Relaxed crystal structures

HfSnS4 (P2/m), relaxed in r2SCAN+rVV10:
{"group": "P2/m", "cell": {"a": 6.377, "b": 3.636, "c": 5.933, "beta": 88.76}, "sites": [["Hf", "1a", 0, 0, 0], ["Sn", "1e", 0.5, 0.5, 0], ["S", "2m", 0.3311, 0, 0.2445], ["S", "2n", 0.8354, 0.5, 0.2454]]}

Ga2HfS4 (P3m1), relaxed in r2SCAN+rVV10:
{"group": "P3m1", "cell": {"a": 3.605, "c": 13.767}, "sites": [["Hf", "1a", 0, 0, 0], ["S", "1b", "1/3", "2/3", 0.1052], ["S", "1c", "2/3", "1/3", 0.8947], ["S", "1a", 0, 0, 0.3349], ["S", "1a", 0, 0, 0.6658], ["Ga", "1b", "1/3", "2/3", 0.4118], ["Ga", "1b", "1/3", "2/3", 0.5889]]}

MgZnHfS4 (P4122), relaxed in r2SCAN+rVV10:
{"group": "P4_122", "cell": {"a": 7.382, "c": 10.374}, "sites": [["Mg", "4a", 0, 0.2445, 0], ["Hf", "4b", 0.5, 0.2375, 0], ["Zn", "4c", 0.2494, 0.2494, 0.375], ["S", "8d", 0.991, 0.7473, 0.2523], ["S", "8d", 0.5109, 0.2553, 0.2444]]}

MgCdHfS4 (Imma), relaxed in r2SCAN+rVV10:
{"group": "Imma", "cell": {"a": 7.496, "b": 7.551, "c": 10.819}, "sites": [["Hf", "4a", 0, 0, 0], ["Mg", "4d", 0.25, 0.25, 0.75], ["Cd", "4e", 0, 0.25, 0.3584], ["S", "8h", 0, 0.9768, 0.2328], ["S", "8i", 0.2318, 0.25, 0.9957]]}

CaCdHfS4 (P4122), relaxed in r2SCAN:
{"group": "P4_122", "cell": {"a": 7.855, "c": 10.884}, "sites": [["Ca", "4a", 0, 0.2569, 0], ["Hf", "4b", 0.5, 0.2461, 0], ["Cd", "4c", 0.2519, 0.2519, 0.375], ["S", "8d", 0.9723, 0.7307, 0.2422], ["S", "8d", 0.5129, 0.2719, 0.2337]]}

NaCd2ScHf2S8 (P2221), relaxed in r2SCAN+rVV10:
{"group": "P222_1", "cell": {"a": 7.73, "b": 7.631, "c": 10.727}, "sites": [["Sc", "2a", 0.2505, 0, 0], ["Hf", "2b", 0.2435, 0.5, 0], ["Na", "2c", 0, 0.2515, 0.25], ["Hf", "2d", 0.5, 0.2432, 0.25], ["Cd", "4e", 0.2492, 0.2502, 0.631], ["S", "4e", 0.9673, 0.7461, 0.4888], ["S", "4e", 0.7333, 0.9817, 0.7379], ["S", "4e", 0.516, 0.254, 0.4883], ["S", "4e", 0.2707, 0.5169, 0.7655]]}

Y2HfS5 (Pnma), relaxed in r2SCAN:
{"group": "Pnma", "cell": {"a": 11.547, "b": 7.736, "c": 7.257}, "sites": [["Y", "8d", 0.1789, 0.9974, 0.0217], ["Hf", "4c", 0.0054, 0.25, 0.5749], ["S", "8d", 0.4067, 0.0357, 0.1602], ["S", "4c", 0.1808, 0.25, 0.3326], ["S", "4c", 0.5035, 0.25, 0.5534], ["S", "4c", 0.2931, 0.25, 0.8108]]}

Y2MgHfS6 (P21/c), relaxed in r2SCAN:
{"group": "P2_1/n", "cell": {"a": 6.377, "b": 6.975, "c": 9.488, "beta": 88.94}, "sites": [["Y", "4e", 0.9596, 0.0999, 0.2441], ["Hf", "2b", 0.5, 0, 0], ["Mg", "2c", 0.5, 0, 0.5], ["S", "4e", 0.1438, 0.4524, 0.2515], ["S", "4e", 0.6744, 0.3127, 0.0726], ["S", "4e", 0.6792, 0.3164, 0.4335]]}

Ac2HfS5 (Pnma), relaxed in r2SCAN:
{"group": "Pnma", "cell": {"a": 11.747, "b": 8.451, "c": 7.579}, "sites": [["Ac", "8d", 0.1694, 1.0032, 0.0681], ["Hf", "4c", 0.0086, 0.25, 0.5684], ["S", "8d", 0.4336, 0.0321, 0.1766], ["S", "4c", 0.1909, 0.25, 0.3739], ["S", "4c", 0.5071, 0.25, 0.5692], ["S", "4c", 0.2971, 0.25, 0.8528]]}
